Relaxed surfaces of Zn2SnGeN4 (Pmn21)

Miller indices refer to the conventional cell with roughly a = 6.6 Å, b = 5.8 Å, c = 5.4 Å. A slab's termination, or an adsorbate's site, needn't be the most stable one. Unless it was free, the lattice is the bulk crystal's, which may come from another functional.

A (101) slab (12 Ge, 48 N, 12 Sn and 24 Zn atoms), relaxed in r2SCAN+rVV10 with the first 36 atoms held:
96
Lattice="8.3789 0 0 0 11.3705 0 0 0 26.6118" pbc="T T F"
Sn 6.689 1.937 11.251
Sn 2.5 3.748 11.251
Sn 6.689 7.623 11.251
Sn 2.5 9.433 11.251
N 1.994 1.851 11.866
N 6.183 3.834 11.866
N 1.994 7.536 11.866
N 6.183 9.519 11.866
Zn 3.753 0.944 12.283
Zn 7.943 4.741 12.283
Zn 3.753 6.629 12.283
Zn 7.943 10.427 12.283
N 7.622 0.973 12.828
N 3.432 4.712 12.828
N 7.622 6.659 12.828
N 3.432 10.397 12.828
Ge 0.813 1.864 13.301
Ge 5.003 3.821 13.301
Ge 0.813 7.55 13.301
Ge 5.003 9.506 13.301
N 4.622 2.05 13.765
N 0.432 3.636 13.765
N 4.622 7.735 13.765
N 0.432 9.321 13.765
Zn 6.243 0.944 14.331
Zn 2.053 4.741 14.331
Zn 6.243 6.629 14.331
Zn 2.053 10.427 14.331
N 1.581 0.973 14.751
N 5.77 4.712 14.751
N 1.581 6.659 14.751
N 5.77 10.397 14.751
Sn 3.309 1.937 15.361
Sn 7.498 3.748 15.361
Sn 3.309 7.623 15.361
Sn 7.498 9.433 15.361
Sn 1.263 1.705 7.256
Sn 5.452 3.98 7.256
N 5.419 2.004 7.803
N 1.229 3.681 7.803
N 5.459 7.73 7.76
N 1.27 9.326 7.76
Zn 6.849 0.83 8.276
Zn 2.659 4.856 8.276
Zn 6.906 6.701 8.374
Zn 2.716 10.355 8.374
N 2.647 0.921 8.681
N 6.837 4.764 8.681
N 2.685 6.69 8.763
N 6.874 10.366 8.763
Ge 4.183 1.859 9.145
Ge 8.372 3.826 9.145
Ge 4.216 7.615 9.116
Ge 0.026 9.441 9.116
N 7.994 2.016 9.616
N 3.804 3.67 9.616
N 8.03 7.679 9.673
N 3.841 9.377 9.673
Zn 1.238 0.913 10.239
Zn 5.427 4.772 10.239
Zn 1.293 6.643 10.167
Zn 5.482 10.413 10.167
N 4.958 0.981 10.63
N 0.769 4.704 10.63
N 4.958 6.688 10.647
N 0.768 10.367 10.647
N 6.938 1.845 16.007
N 2.748 3.84 16.007
N 6.956 7.573 16.007
N 2.766 9.483 16.007
Zn 0.326 6.696 16.179
Zn 4.516 10.359 16.179
Zn 0.358 1.04 16.382
Zn 4.548 4.646 16.382
N 4.229 0.859 16.879
N 0.04 4.826 16.879
N 4.316 6.652 16.935
N 0.126 10.404 16.935
Ge 5.741 1.858 17.501
Ge 1.551 3.827 17.501
Ge 5.832 7.603 17.513
Ge 1.642 9.453 17.513
N 0.954 2.188 17.897
N 5.143 3.497 17.897
N 1.318 7.67 17.869
N 5.508 9.385 17.869
Zn 2.904 6.432 18.201
Zn 7.093 10.624 18.201
Zn 1.728 0.82 18.723
Zn 5.917 4.866 18.723
Sn 0.148 6.136 18.732
Sn 4.338 10.92 18.732
N 6.059 0.685 18.966
N 1.869 5 18.966
N 6.549 6.609 18.97
N 2.359 10.446 18.97

A (212) slab (12 Ge, 48 N, 12 Sn and 24 Zn atoms), relaxed in r2SCAN+rVV10 with the first 40 atoms held:
96
Lattice="8.3789 0 0 -3.3806 12.0907 0 0 0 26.9082" pbc="T T F"
N 4.962 1.406 11.375
N -0.757 7.497 11.5
N 0.432 10.319 11.475
Sn 6.689 2.52 11.621
N 6.183 4.513 11.555
Zn -0.436 5.509 11.639
Ge 0.813 8.495 11.642
Zn 2.053 11.551 11.632
N 4.622 8.827 12.015
N -2.608 11.666 12.037
N 1.994 2.648 12.229
N 3.432 5.666 12.161
Zn 3.753 1.937 12.93
Ge 5.003 4.989 12.909
Zn -2.136 7.98 12.923
Sn -0.881 10.967 12.939
N 1.581 8.15 13.308
N 7.622 2.15 13.432
N 0.432 4.972 13.408
N 2.803 11.257 13.488
Zn 7.943 0.162 13.572
Ge 0.813 3.149 13.575
Zn 2.053 6.205 13.565
Sn 3.309 9.265 13.554
N 4.622 3.481 13.948
N 5.77 6.32 13.97
N 3.432 0.319 14.094
N -1.387 9.393 14.162
Ge 1.622 11.733 14.842
Zn 6.243 2.633 14.856
Sn -0.881 5.621 14.872
Zn 0.373 8.681 14.863
N 1.581 2.804 15.241
N -2.948 11.717 15.341
N 2.803 5.911 15.421
N 4.241 8.894 15.365
Zn 2.053 0.858 15.498
Sn 3.309 3.918 15.487
Zn 4.562 6.906 15.505
Ge -2.567 9.893 15.507
Sn 6.092 2.716 6.935
N 4.962 12.075 7.485
N 1.143 3.108 7.676
N 2.551 6.129 7.725
N 3.729 8.964 7.792
Sn 1.455 1.155 7.958
Zn 2.656 4.261 7.97
Zn 5.105 10.267 7.979
Ge 3.854 7.226 8.131
N 5.414 1.324 8.336
N 6.745 4.115 8.353
Zn 7.089 0.547 9.033
Ge -0.042 3.595 9.039
Sn 2.188 9.764 8.976
Zn 1.222 6.584 9.111
N 5.035 6.74 9.446
N 3.779 3.583 9.524
Sn -1.511 7.784 9.529
N 2.697 0.73 9.553
Zn 5.435 4.778 9.641
N -2.152 9.811 9.592
Ge 4.257 1.772 9.662
Zn -0.487 10.88 9.789
N -0.339 2.059 10.108
N 0.755 4.92 10.112
N 3.432 11.013 10.217
N 1.975 8.047 10.261
Zn 1.26 1.231 11.021
Sn 2.496 4.222 11.017
Zn 3.753 7.319 11.014
Ge 4.997 10.316 10.953
N 1.259 10.209 15.925
N 5.789 0.983 15.97
N 0.076 7.029 15.986
N 7.084 3.997 16.118
Sn 7.532 0.262 16.913
Ge 1.64 6.364 16.862
Zn 2.904 9.323 16.94
Zn 0.435 3.291 16.971
N 3.001 0.472 17.114
N -1.745 9.453 17.106
Ge 5.765 4.709 17.156
Zn -1.4 7.561 17.176
N 4.354 3.602 17.256
N 5.478 6.42 17.312
Zn 4.491 1.65 17.426
Sn -0.039 10.563 17.565
N 1.856 7.967 17.708
N 1.431 4.807 17.779
N 0.297 1.576 17.994
N 3.774 10.672 18.005
Ge 1.885 0.825 18.607
Zn 2.723 3.756 18.59
Zn -2.867 10.281 18.572
N 3.217 2.007 19.127
N -1.304 11.157 19.269

A (102) slab (10 Ge, 40 N, 10 Sn and 20 Zn atoms), relaxed in r2SCAN+rVV10 with the first 32 atoms held:
80
Lattice="5.6853 0 0 0 13.9945 0 0 0 26.1678" pbc="T T F"
N 4.712 13.176 10.832
Sn 3.748 1.012 10.908
N 0.973 6.372 10.911
Ge 1.864 8.012 10.902
Zn 0.944 2.514 11.527
N 3.636 7.784 11.457
Zn 4.741 9.5 11.522
N 1.851 0.71 11.644
N 4.712 2.367 12.142
Ge 3.821 4.007 12.133
N 0.973 9.171 12.062
Sn 1.937 11.002 12.138
N 2.05 3.779 12.688
Zn 0.944 5.495 12.753
Zn 4.741 12.504 12.757
N 3.834 10.699 12.875
N 4.712 5.167 13.293
Ge 1.864 0.003 13.363
Sn 3.748 6.998 13.369
N 0.973 12.357 13.372
N 3.636 13.769 13.918
Zn 4.741 1.49 13.983
Zn 0.944 8.499 13.988
N 1.851 6.695 14.106
N 0.973 1.162 14.523
Sn 1.937 2.993 14.6
N 4.712 8.352 14.603
Ge 3.821 9.993 14.594
N 2.05 9.764 15.149
Zn 4.741 4.494 15.219
Zn 0.944 11.48 15.214
N 3.834 2.69 15.336
Sn 2.178 12.653 7.02
N 4.673 8.084 7.264
N 1.883 10.669 7.377
Ge 3.992 6.45 7.619
N 2.273 6.014 7.698
Zn 0.825 7.446 7.88
N 3.965 12.787 7.981
Zn 4.87 0.438 8.115
Sn 3.44 9.46 8.138
N 1.108 0.307 8.27
N 5.288 5.54 8.422
Ge 1.923 1.855 8.669
N 3.737 1.889 8.918
Zn 0.813 10.443 9.028
Zn 4.742 3.703 9.075
N 1.798 8.652 9.171
N 0.987 3.142 9.5
Sn 1.82 5.094 9.491
N 4.627 10.39 9.626
Ge 3.799 12.043 9.655
N 2.028 11.777 10.227
Zn 0.957 13.432 10.31
Zn 4.725 6.392 10.392
N 3.659 4.676 10.453
N 0.958 4.345 15.838
Ge 1.847 5.963 15.797
N 4.72 11.153 15.76
Sn 3.778 12.97 15.797
N 3.608 5.732 16.416
Zn 1.022 0.544 16.532
Zn 4.647 7.504 16.483
N 1.871 12.691 16.582
N 0.911 7.184 16.932
N 4.756 0.384 17.044
Ge 3.799 2.017 17.079
Sn 1.959 8.982 17.108
N 2.066 1.824 17.53
N 3.833 8.703 17.75
Zn 0.949 3.349 17.907
Zn 4.721 10.4 17.95
N 4.73 3.129 18.241
Ge 2.066 11.735 18.161
Sn 3.541 4.734 18.275
N 0.958 10.352 18.292
Zn 1.062 6.239 18.528
Zn 4.356 13.402 18.59
N 3.609 11.8 19.048
N 1.784 4.73 19.248

A (122) slab (12 Ge, 48 N, 12 Sn and 24 Zn atoms), relaxed in r2SCAN+rVV10 with the first 38 atoms held:
96
Lattice="7.7876 0 0 3.6372 13.5136 0 0 0 25.8929" pbc="T T F"
N 2.626 6.226 10.922
Zn 7.098 7.927 10.861
Zn 10.295 11.214 11.167
N 4.831 1.151 11.31
N 5.893 9.494 11.29
Sn 1.415 2.719 11.352
Sn 4.555 6.021 11.607
N 8.071 4.426 11.654
N 2.91 9.329 11.841
Zn 7.098 11.038 11.795
N 5.886 12.675 11.949
Zn 6.658 0.811 12.1
N 4.831 4.05 12.181
Ge 9.154 5.833 12.231
N 8.071 7.325 12.524
Ge 4.613 9.107 12.581
Zn 3.461 0.612 12.722
N 10.414 12.424 12.783
Zn 6.658 3.899 13.027
N 2.255 2.179 13.151
N 4.831 7.349 13.171
Sn 9.203 8.917 13.213
N 8.071 10.625 13.515
Sn 4.555 12.219 13.468
N 7.06 2.013 13.702
Zn 3.461 3.723 13.656
N 2.249 5.359 13.81
Zn 6.658 7.01 13.961
N 4.831 10.249 14.041
Ge 9.154 12.032 14.091
N 4.434 0.01 14.385
Ge 0.976 1.791 14.442
N 6.777 5.109 14.644
Zn 3.461 6.81 14.583
Zn 6.658 10.097 14.888
N 1.194 0.034 15.032
N 2.255 8.377 15.011
Sn 5.565 1.602 15.074
Zn 2.646 8.84 7.341
N 9.62 10.535 7.542
Sn 4.645 3.668 7.676
Sn 8.614 7.033 7.68
N 6.48 8.146 7.762
N 4.032 5.601 7.863
N 6.546 9.311 8.102
Zn 10.451 12.155 8.125
N 5.935 0.311 8.234
N 8.441 5.2 8.421
Zn 2.727 1.803 8.623
Ge 4.941 6.945 8.609
N 3.846 8.401 8.837
Ge 8.53 10.077 8.881
N 6.266 13.483 9.008
Zn 6.861 1.66 9.185
Zn 2.44 5.1 9.202
N 5.867 3.351 9.398
N 8.53 8.371 9.517
Sn 4.934 9.998 9.516
Sn 8.223 13.304 9.647
N 3.92 11.758 9.739
Zn 7.139 4.883 9.815
N 2.929 3.193 9.966
N 5.895 6.505 10.128
Zn 2.481 8.086 10.324
N 8.4 11.313 10.271
Ge 5.034 13.142 10.334
N 0.324 1.141 10.636
Ge 4.661 2.915 10.739
N 4.402 3.29 15.369
Sn 8.679 4.96 15.357
Zn 3.406 10.039 15.469
N 9.961 11.608 15.633
N 7.099 8.109 15.698
N 1.157 2.978 15.946
Ge 5.475 4.677 15.921
Zn 6.627 13.122 15.947
N 4.499 6.242 16.202
Ge 8.833 8.045 16.359
Zn 3.515 12.867 16.543
Zn 2.956 2.521 16.575
N 6.952 11.159 16.6
N 6.533 1.211 16.928
N 8.967 6.263 16.96
Zn 2.987 6.118 17.239
Zn 7.333 3.004 17.264
Sn 6.173 6.999 17.272
N 4.031 10.964 17.325
N 3.471 0.918 17.388
Sn 8.916 11.056 17.374
N 6.365 4.72 17.525
Ge 5.656 10.301 17.517
N 9.285 9.079 17.814
Ge 5.098 0.443 17.888
Zn 3.385 9.127 18.134
N 5.306 8.636 18.229
N 9.241 12.498 18.715

A (011) slab (6 Ge, 24 N, 6 Sn and 12 Zn atoms), relaxed in r2SCAN+rVV10 with the first 18 atoms held:
48
Lattice="6.4715 0 0 0 7.7876 0 0 0 25.9361" pbc="T T F"
Zn 1.624 5.28 11.025
Zn 4.848 5.28 11.025
N 0 1.902 11.355
N 3.236 1.895 11.638
Zn 1.612 0.689 11.678
Zn 4.86 0.689 11.678
N 3.236 4.878 12.214
N 0 5.161 12.226
Sn 0 3.232 12.941
Ge 3.236 3.175 12.986
N 1.514 7.504 13.444
N 4.958 7.504 13.444
Ge 0 6.422 13.591
Sn 3.236 6.373 13.646
N 1.722 2.956 14.056
N 4.749 2.956 14.056
Zn 1.624 1.13 14.911
Zn 4.848 1.13 14.911
N 6.453 5.975 7.528
Zn 1.658 1.462 7.604
N 3.218 5.939 7.852
Zn 4.87 5.049 7.972
Zn 1.554 5.078 8.02
N 3.333 1.181 8.325
N 6.419 1.537 8.296
Sn 6.387 7.386 9.002
Ge 3.214 7.273 9.109
N 1.56 3.808 9.548
N 4.987 3.85 9.566
Sn 3.304 2.685 9.734
Ge 0.018 2.756 9.681
N 1.666 7.11 10.183
N 4.721 7.116 10.214
N 0.009 5.557 15.289
Zn 4.836 4.374 15.457
N 3.228 5.522 15.547
Zn 1.634 4.325 15.597
N 3.271 0.749 16.021
N 6.442 1.023 16.081
Sn 0.103 6.907 16.939
Ge 3.24 6.871 16.871
Ge 6.419 2.461 17.151
N 1.475 3.323 17.407
N 4.794 3.158 17.526
Sn 2.997 1.899 17.751
N 4.781 6.669 17.944
N 1.815 6.986 18.005
Zn 4.758 4.862 18.235

A (211) slab (10 Ge, 40 N, 10 Sn and 20 Zn atoms), relaxed in r2SCAN+rVV10 with the first 32 atoms held:
80
Lattice="7.7876 0 0 -0.5132 10.1126 0 0 0 27.7459" pbc="T T F"
Zn 2.507 2.036 11.684
Ge 0.463 4.547 11.691
Zn 6.144 7.085 11.674
Sn 4.042 9.638 11.662
Zn 7.098 1.527 12.092
Sn 5.052 4.04 12.113
Zn 2.948 6.591 12.101
Ge 0.853 9.138 12.078
N 0.284 0.107 13.147
N 1.736 7.871 13.133
N 5.893 2.597 13.315
N 3.921 5.297 13.307
N 0.681 4.693 13.539
N 2.91 2.155 13.683
N 6.264 7.201 13.69
N 4.318 9.883 13.699
Sn 0.405 6.652 14.148
Ge 4.613 1.561 14.177
Zn 2.507 4.099 14.161
Zn 6.144 9.163 14.17
Sn 1.415 1.054 14.599
Zn 7.098 3.605 14.588
Ge 5.003 6.152 14.564
Zn 2.948 8.654 14.578
N 5.886 4.885 15.62
N 3.921 7.234 15.633
N 0.284 2.311 15.793
N 1.742 9.724 15.801
N 4.831 1.707 16.025
N 2.626 4.216 16.177
N 0.681 6.897 16.185
N 6.547 9.282 16.169
Sn 4.091 9.728 7.169
N 3.896 1.129 8.37
N 5.313 8.615 8.41
N 0.706 0.474 8.64
N 6.265 3.046 8.712
N 4.309 5.724 8.75
N 2.484 8.2 8.72
Zn 2.48 0.044 9.194
Zn 5.897 4.849 9.229
Ge 4.166 7.439 9.203
Sn 0.216 2.257 9.262
Ge 4.983 1.98 9.53
Zn 6.561 9.57 9.518
Sn 1.016 7.178 9.62
Zn 3.142 4.645 9.765
N 5.895 0.754 10.666
N 3.914 3.069 10.668
N 1.697 5.578 10.739
N -0.245 8.277 10.813
N 4.318 7.679 11.096
N 2.627 0.076 11.236
N 0.708 2.776 11.221
N 6.557 5.143 11.184
Zn 6.663 1.131 16.609
Sn 4.54 3.66 16.57
Ge 0.469 8.682 16.637
Zn 2.436 6.13 16.766
Zn 3.428 0.621 17.13
Ge 1.318 3.205 17.131
Zn 7.182 5.671 17.116
Sn 5.042 8.206 17.073
N 0.306 4.31 18.105
N 2.142 1.854 18.228
N 4.004 9.477 18.311
N 5.925 6.744 18.356
N 0.712 8.814 18.469
N 6.677 1.456 18.571
N 4.738 3.951 18.68
N 2.856 6.406 18.744
Zn 6.641 3.36 18.788
Ge 4.458 5.748 18.851
Zn 2.539 8.279 18.878
Sn 0.671 0.605 19.182
Zn 3.606 2.461 19.432
Zn 6.925 7.991 19.466
Ge 5.563 0.335 19.629
N 6.546 9.607 20.41
N 4.239 1.125 20.574

A (211) slab (10 Ge, 40 N, 10 Sn and 20 Zn atoms), relaxed in r2SCAN+rVV10 with the first 32 atoms held:
80
Lattice="7.7876 0 0 -0.5132 10.1126 0 0 0 27.7459" pbc="T T F"
Zn 2.507 2.036 11.684
Ge 0.463 4.547 11.691
Zn 6.144 7.085 11.674
Sn 4.042 9.638 11.662
Zn 7.098 1.527 12.092
Sn 5.052 4.04 12.113
Zn 2.948 6.591 12.101
Ge 0.853 9.138 12.078
N 0.284 0.107 13.147
N 1.736 7.871 13.133
N 5.893 2.597 13.315
N 3.921 5.297 13.307
N 0.681 4.693 13.539
N 2.91 2.155 13.683
N 6.264 7.201 13.69
N 4.318 9.883 13.699
Sn 0.405 6.652 14.148
Ge 4.613 1.561 14.177
Zn 2.507 4.099 14.161
Zn 6.144 9.163 14.17
Sn 1.415 1.054 14.599
Zn 7.098 3.605 14.588
Ge 5.003 6.152 14.564
Zn 2.948 8.654 14.578
N 5.886 4.885 15.62
N 3.921 7.234 15.633
N 0.284 2.311 15.793
N 1.742 9.724 15.801
N 4.831 1.707 16.025
N 2.626 4.216 16.177
N 0.681 6.897 16.185
N 6.547 9.282 16.169
Sn 4.155 9.749 7.106
N 3.933 1.091 8.377
N 5.317 8.616 8.4
N 0.711 0.47 8.647
N 6.269 3.044 8.717
N 2.474 8.191 8.724
N 4.315 5.73 8.757
Zn 2.495 0.033 9.169
Zn 5.902 4.85 9.229
Ge 4.163 7.452 9.198
Sn 0.22 2.253 9.267
Ge 4.988 1.976 9.535
Zn 6.559 9.563 9.522
Sn 1.014 7.175 9.626
Zn 3.145 4.65 9.767
N 5.9 0.753 10.671
N 3.915 3.07 10.666
N 1.698 5.576 10.742
N -0.246 8.276 10.818
N 4.317 7.679 11.095
N 2.626 0.076 11.23
N 0.709 2.776 11.225
N 6.557 5.143 11.185
Zn 6.663 1.13 16.608
Sn 4.54 3.66 16.57
Ge 0.469 8.682 16.637
Zn 2.436 6.131 16.764
Zn 3.428 0.622 17.13
Ge 1.318 3.204 17.13
Zn 7.181 5.671 17.115
Sn 5.042 8.207 17.072
N 0.302 4.307 18.103
N 2.141 1.854 18.227
N 4.005 9.478 18.311
N 5.924 6.743 18.355
N 0.712 8.813 18.469
N 6.677 1.456 18.57
N 4.737 3.951 18.681
N 2.855 6.406 18.744
Zn 6.638 3.359 18.792
Ge 4.457 5.749 18.85
Zn 2.54 8.28 18.878
Sn 0.671 0.605 19.181
Zn 3.603 2.461 19.433
Zn 6.924 7.991 19.465
Ge 5.562 0.336 19.63
N 6.546 9.608 20.409
N 4.239 1.126 20.576

A (203) slab (14 Ge, 56 N, 14 Sn and 28 Zn atoms), relaxed in r2SCAN+rVV10 with the first 48 atoms held:
112
Lattice="5.6853 0 0 0 22.141 0 0 0 27.2233" pbc="T T F"
N 2.05 9.506 11.55
N 0.973 14.935 11.528
N 0.973 4.047 11.628
N 1.851 20.479 11.727
Zn 0.944 0.144 11.811
Ge 1.864 5.678 11.801
Zn 0.944 11.204 11.805
Sn 1.937 16.746 11.807
N 3.636 5.389 12.328
N 4.712 10.818 12.305
N 4.712 22.072 12.406
N 3.834 16.363 12.505
Ge 3.821 1.561 12.579
Zn 4.741 7.088 12.583
Sn 3.748 12.629 12.585
Zn 4.741 18.169 12.589
N 2.05 1.273 13.106
N 0.973 6.701 13.083
N 0.973 17.955 13.184
N 1.851 12.246 13.283
Zn 0.944 2.971 13.361
Sn 1.937 8.512 13.362
Zn 0.944 14.052 13.367
Ge 1.864 19.586 13.357
N 4.712 2.585 13.861
N 3.636 19.297 13.883
N 4.712 13.838 13.961
Sn 3.748 4.396 14.14
N 3.834 8.13 14.061
Zn 4.741 9.936 14.144
Ge 3.821 15.469 14.135
Zn 4.741 20.995 14.139
N 0.973 20.609 14.639
N 0.973 9.722 14.739
N 2.05 15.181 14.661
N 1.851 4.013 14.839
Sn 1.937 0.279 14.918
Zn 0.944 5.819 14.922
Ge 1.864 11.353 14.913
Zn 0.944 16.879 14.916
N 3.636 11.064 15.439
N 4.712 16.493 15.417
N 4.712 5.605 15.517
N 3.834 22.037 15.616
Zn 4.741 1.702 15.7
Ge 3.821 7.236 15.69
Zn 4.741 12.762 15.694
Sn 3.748 18.304 15.696
Sn 1.769 18.802 7.262
N 3.732 18.889 7.803
Sn 3.935 14.703 8.104
Zn 4.692 20.483 8.185
N 0.948 20.51 8.35
N 1.956 14.783 8.613
Sn 1.756 10.657 8.856
Zn 0.944 16.362 8.894
Ge 1.818 21.933 8.996
N 4.726 16.358 9.245
N 3.623 21.816 9.224
N 3.728 10.678 9.405
Ge 3.845 17.953 9.381
Sn 3.929 6.584 9.605
Zn 4.731 12.282 9.672
Zn 4.719 1.259 9.77
N 0.957 1.063 9.896
Sn 1.96 3.124 9.901
N 2.051 17.735 9.933
N 0.958 12.267 10.03
N 1.969 6.574 10.204
Ge 1.835 13.879 10.208
Zn 0.959 19.359 10.311
Zn 0.961 8.189 10.466
N 3.637 13.63 10.733
N 4.728 19.022 10.683
N 4.727 8.156 10.806
N 3.774 2.465 10.926
Ge 3.842 9.774 10.996
Zn 4.741 15.311 11.066
Sn 3.777 20.777 11.136
Zn 4.772 4.136 11.277
N 2.02 7.027 16
N 0.966 12.435 16.118
N 1.003 1.524 16.287
N 1.818 17.983 16.32
Ge 1.928 3.188 16.551
Zn 0.926 8.518 16.579
Sn 1.979 14.201 16.568
Zn 0.942 19.763 16.553
N 3.719 2.952 16.813
N 4.706 8.273 16.908
Zn 4.96 4.359 17.085
N 3.952 13.936 17.095
N 4.665 19.587 17.053
Sn 3.753 10.022 17.315
Zn 4.758 15.717 17.326
Ge 3.753 21.243 17.333
N 1.965 21.019 17.634
N 1.021 4.281 17.698
N 1.768 9.853 17.686
Zn 0.723 0.287 17.855
N 1.028 15.554 17.868
Zn 0.899 11.508 18.046
Ge 1.932 17.219 18.061
N 3.715 16.999 18.358
N 4.659 0.222 18.455
N 4.7 11.389 18.496
Zn 4.966 18.378 18.627
N 1.992 12.942 18.813
Ge 3.834 12.99 18.757
N 1.046 18.373 19.178
Zn 0.728 14.254 19.353
N 4.729 13.974 20.024

A (101) slab (6 Ge, 24 N, 6 Sn and 12 Zn atoms), relaxed in r2SCAN+rVV10 with the first 16 atoms held:
48
Lattice="5.6853 0 0 0 8.3789 0 0 0 26.0013" pbc="T T F"
Sn 1.937 2.5 11.251
Sn 3.748 6.689 11.251
N 3.834 1.994 11.866
N 1.851 6.183 11.866
Zn 4.741 3.753 12.283
Zn 0.944 7.943 12.283
N 0.973 3.432 12.828
N 4.712 7.622 12.828
Ge 3.821 0.813 13.301
Ge 1.864 5.003 13.301
N 2.05 0.432 13.765
N 3.636 4.622 13.765
Zn 0.944 2.053 14.331
Zn 4.741 6.243 14.331
N 4.712 1.581 14.751
N 0.973 5.77 14.751
Sn 3.933 1.277 7.218
Sn 1.752 5.467 7.218
N 1.958 1.201 7.763
N 3.728 5.39 7.763
Zn 0.954 2.734 8.329
Zn 4.731 6.923 8.329
N 4.724 2.629 8.675
N 0.961 6.818 8.675
Ge 1.845 0 9.138
Ge 3.84 4.189 9.138
N 2.047 3.826 9.636
N 3.638 8.015 9.636
Zn 4.744 1.257 10.236
Zn 0.941 5.447 10.236
N 0.977 0.769 10.626
N 4.708 4.959 10.626
Sn 3.725 3.303 15.391
Sn 1.96 7.493 15.391
N 1.802 2.835 15.96
N 3.883 7.025 15.96
Zn 4.742 0.391 16.451
Zn 0.944 4.58 16.451
N 1.01 0.099 16.96
N 4.676 4.288 16.96
Ge 1.898 1.707 17.493
Ge 3.787 5.896 17.493
N 3.692 1.45 17.718
N 1.993 5.639 17.718
Zn 4.937 2.768 18.248
Zn 0.748 6.958 18.248
N 0.996 2.575 18.823
N 4.689 6.765 18.823

A (120) slab (8 Ge, 32 N, 8 Sn and 16 Zn atoms), relaxed in r2SCAN+rVV10:
64
Lattice="5.3222 0 0 0 14.1366 0 0 0 25.5698" pbc="T T F"
N 0.651 13.597 7.196
Zn 2.548 13.812 7.391
N 3.259 1.492 7.472
Sn 5.236 1.299 7.56
N 0.642 10.831 8.439
Ge 0.019 12.537 8.607
N 3.472 12.584 8.624
Zn 2.54 10.867 8.702
N 0.832 2.305 9.057
Ge 2.712 2.353 9.067
N 3.33 4 9.296
Zn 5.203 3.99 9.503
N 0.645 7.696 9.79
Zn 2.548 7.834 9.986
Sn 0.019 9.622 9.962
N 3.273 9.694 10.112
N 0.59 13.338 10.248
Sn 2.665 13.397 10.41
N 3.285 1.209 10.519
Zn 0 1.114 10.623
Zn 2.693 4.816 10.934
N 0.672 4.953 11.026
Ge 0.029 6.696 11.206
N 3.493 6.669 11.222
N 0.796 10.414 11.747
Ge 2.65 10.412 11.768
N 3.299 12.154 11.943
Zn 0.02 12.266 11.9
Zn 2.693 1.914 12.33
N 0.64 1.809 12.397
Sn 0.012 3.793 12.593
N 3.271 3.826 12.698
N 0.61 7.348 12.871
Sn 2.673 7.381 12.977
Zn 0.032 9.26 13.24
N 3.301 9.365 13.172
N 0.638 13.157 13.626
Zn 2.681 13.045 13.67
N 3.457 0.76 13.823
Ge 5.311 0.762 13.802
N 0.832 4.505 14.348
Ge 2.69 4.478 14.363
N 3.333 6.221 14.544
Zn 0.032 6.358 14.636
Zn 2.661 10.06 14.947
N 0.624 9.965 15.051
Sn 0.004 11.914 15.159
N 3.251 11.973 15.322
N 0.612 1.48 15.458
Sn 2.68 1.552 15.608
Zn 5.209 3.34 15.584
N 3.306 3.478 15.78
Zn 2.542 7.184 16.067
N 0.669 7.174 16.274
Ge 0.051 8.821 16.502
N 3.493 8.869 16.512
Zn 5.201 0.307 16.868
N 0.811 12.727 16.946
Ge 2.68 12.773 16.963
N 3.303 0.343 17.13
Sn 2.574 9.875 18.01
N 0.598 9.682 18.098
Zn 5.209 11.499 18.179
N 3.312 11.714 18.373

A (312) slab (14 Ge, 56 N, 14 Sn and 28 Zn atoms), relaxed in r2SCAN+rVV10 with the first 49 atoms held:
112
Lattice="10.1256 0 0 3.5868 12.0311 0 0 0 27.5685" pbc="T T F"
N 5.881 5.721 11.372
Zn 1.56 0.427 11.546
N 10.462 5.052 11.615
Sn 9.815 3.1 11.67
N 8.678 7.515 11.744
Sn 4.173 2.298 11.962
N 3.112 6.819 11.997
N 11.359 9.559 11.997
Zn 2.301 4.972 12.089
Zn 6.828 4.23 12.359
N 5.591 8.582 12.353
N 3.679 11.36 12.392
Ge 4.912 6.845 12.491
N 8.239 10.663 12.645
Ge 9.477 6.156 12.741
Zn 7.554 8.78 12.883
N 2.689 1.3 12.979
N 7.269 0.631 13.223
Zn 12.08 8.037 13.153
Sn 10.21 10.71 13.278
N 5.486 3.094 13.351
N 10.046 2.397 13.604
N 8.167 5.137 13.605
Sn 4.568 9.907 13.569
Zn 9.235 0.551 13.696
N 2.399 4.16 13.96
N 10.613 6.939 13.999
Zn 7.222 11.839 13.966
Ge 1.72 2.423 14.098
Ge 6.285 1.734 14.349
N 5.047 6.242 14.252
Zn 4.361 4.358 14.49
N 3.084 8.909 14.587
Zn 8.888 3.615 14.76
N 7.664 8.241 14.83
Sn 7.018 6.288 14.885
N 5.881 10.704 14.958
N 4.975 0.716 15.212
Sn 11.501 5.486 15.177
N 10.44 10.007 15.212
Zn 9.629 8.161 15.303
N 7.421 2.517 15.606
Zn 4.03 7.418 15.573
N 12.919 11.77 15.567
Ge 12.24 10.033 15.706
N 1.855 1.82 15.86
Ge 6.68 9.344 15.956
Zn 4.756 11.968 16.098
N 10.018 4.488 16.194
Sn 9.925 3.965 7.058
N 8.745 2.599 8.137
N 3.059 1.739 8.467
Sn 5.669 11.981 8.471
N 11.308 4.214 8.594
Sn 10.299 11.504 8.691
N 5.888 3.596 8.806
Zn 4.905 1.985 8.879
N 8.435 5.324 9.112
Ge 7.634 3.602 9.202
Zn 9.439 1.237 9.274
N 10.952 7.439 9.448
Ge 2.12 2.942 9.467
Zn 10.434 5.602 9.622
N 9.12 10.219 9.77
N 3.518 9.5 10.001
Zn 4.89 4.574 10.074
N 11.859 11.943 10.096
Sn 2.609 7.723 10.19
N 0.829 1.897 10.405
Sn 7.498 6.556 10.365
N 6.309 11.22 10.369
Zn 9.972 8.703 10.631
N 5.192 0.97 10.721
Zn 5.323 9.6 10.666
N 3.244 3.748 10.785
Ge 8.093 11.244 10.864
N 7.852 3.053 11.044
Ge 12.64 10.613 11.111
Zn 7.143 1.192 11.288
N 4.547 3.893 16.448
Zn 9.269 11.129 16.375
Sn 3.816 1.974 16.47
N 2.69 6.284 16.54
Sn 8.347 1.084 16.791
N 7.277 5.636 16.841
N 5.324 8.379 16.912
Zn 6.466 3.801 16.993
N 9.841 7.29 17.055
N 7.839 10.092 17.138
Zn 10.958 3.04 17.237
Ge 9.115 5.662 17.382
N 12.364 9.405 17.436
Zn 11.642 7.607 17.453
Ge 3.505 4.982 17.666
Zn 5.913 6.674 17.8
N 10.438 12.018 17.857
N 5.126 11.47 17.972
N 9.673 1.745 18.231
Sn 4.178 9.635 18.212
Zn 7.032 11.423 18.174
N 2.338 3.73 18.289
N 4.148 1.212 18.458
Ge 5.952 1.376 18.658
Zn 11.639 10.776 18.74
N 6.734 2.925 18.812
N 4.441 6.073 18.777
Zn 8.617 3.247 19.046
N 9.351 4.947 19.045
Ge 0.482 0.378 19.253
Zn 2.664 2.28 19.446
N 13.281 10.831 19.713
N 1.489 1.275 20.46
